Relaxed point defects in Ca2GaGeN (P21/m)

Each is one defect in a periodic cell, named by the atoms that it adds and removes. Nearby atoms may have rearranged, and its site needn't be the most stable one. Unless it was free, the lattice is the bulk crystal's, which may come from another functional.

Ga in place of one Ge atom (Ca40Ga21Ge19N20, charge -1), relaxed in r2SCAN:
100
Lattice="-9.1954 -3.9088 7.7578 -10.7373 -3.9088 -7.7807 2.5512 -11.7265 -7.7654" pbc="T T T"
Ca -7.924 -14.653 -12.649
Ca -10.991 -16.622 -10.672
Ca -10.98 -12.713 -10.677
Ca -4.331 -12.711 -10.705
Ge -7.905 -12.704 -10.112
Ge -1.245 -12.706 -10.111
Ge -7.897 -8.796 -10.124
Ga -6.55 -14.662 -9.76
Ga -13.214 -14.663 -9.713
Ga -6.567 -10.755 -9.716
N -11.429 -14.661 -9.103
N -11.423 -10.757 -9.104
N -4.782 -10.748 -9.101
Ca -15.994 -18.569 -8.037
Ca -9.351 -14.666 -8.037
Ca -9.355 -10.755 -8.028
Ca -2.714 -10.751 -8.031
Ca -9.349 -6.831 -8.017
Ca -12.123 -16.622 -7.504
Ca -12.114 -12.713 -7.526
Ca -5.47 -12.714 -7.548
Ca -12.109 -8.801 -7.529
Ca -5.474 -8.8 -7.526
N -16.703 -16.587 -6.47
N -10.03 -16.607 -6.459
N -10.042 -12.713 -6.455
N -3.397 -12.704 -6.464
N -10.042 -8.811 -6.459
N -3.396 -8.793 -6.459
N -10.061 -4.915 -6.465
Ga -14.899 -16.662 -5.861
Ga -14.899 -12.693 -5.863
Ga -8.254 -8.807 -5.851
Ga -8.256 -12.717 -5.847
Ga -1.614 -12.702 -5.846
Ga -1.613 -8.792 -5.845
Ga -8.259 -4.835 -5.849
Ge -13.593 -14.657 -5.45
Ge -6.919 -14.665 -5.43
Ge -6.932 -10.764 -5.433
Ge -13.575 -10.741 -5.444
Ge -0.285 -10.749 -5.429
Ge -13.571 -6.837 -5.44
Ge -6.951 -6.844 -5.441
Ca -17.11 -14.667 -4.901
Ca -10.495 -14.661 -4.886
Ca -10.491 -10.75 -4.885
Ca -3.845 -10.748 -4.889
Ca -10.472 -6.831 -4.888
Ca -3.85 -6.84 -4.88
Ca -13.539 -12.709 -2.924
Ca -6.888 -12.709 -2.902
Ca -13.546 -8.796 -2.907
Ca -6.891 -8.799 -2.917
Ca -6.885 -4.89 -2.94
Ca -0.237 -4.892 -2.897
Ge -10.449 -12.708 -2.357
Ge -3.802 -12.703 -2.37
Ge -17.089 -8.798 -2.389
Ge -10.455 -8.8 -2.358
Ge -3.802 -8.795 -2.357
Ge -10.458 -4.891 -2.343
Ge -3.8 -4.89 -2.346
Ga -9.116 -14.66 -1.937
Ga -15.767 -10.751 -1.947
Ga -9.119 -10.752 -1.945
Ga -15.775 -6.844 -1.919
Ga -9.121 -6.846 -1.948
Ga -2.471 -6.844 -1.93
Ga -2.47 -2.937 -1.929
N -7.331 -14.656 -1.332
N -13.982 -10.752 -1.339
N -7.334 -10.749 -1.335
N -13.98 -6.843 -1.338
N -7.336 -6.849 -1.333
N -7.333 -2.935 -1.329
N -0.685 -2.939 -1.324
Ca -11.91 -10.747 -0.27
Ca -11.912 -6.845 -0.261
Ca -5.264 -6.834 -0.264
Ca -5.263 -2.928 -0.267
Ca -5.259 -10.757 -0.249
Ca -8.023 -12.701 0.24
Ca -8.018 -8.798 0.236
Ca -8.022 -4.885 0.217
Ca -1.381 -0.985 0.248
Ca -14.674 -8.794 0.259
N -12.581 -8.809 1.304
N -5.947 -8.784 1.305
N -5.948 -4.883 1.299
Ga -10.799 -8.805 1.915
Ga -10.8 -4.886 1.916
Ga -4.165 -4.878 1.919
Ge -9.47 -10.756 2.337
Ga -16.092 -6.843 2.35
Ge -9.482 -6.846 2.339
Ca -13.026 -6.842 2.885
Ca -6.395 -6.837 2.877
Ca -6.387 -2.929 2.884
Ca -9.435 -4.892 4.866
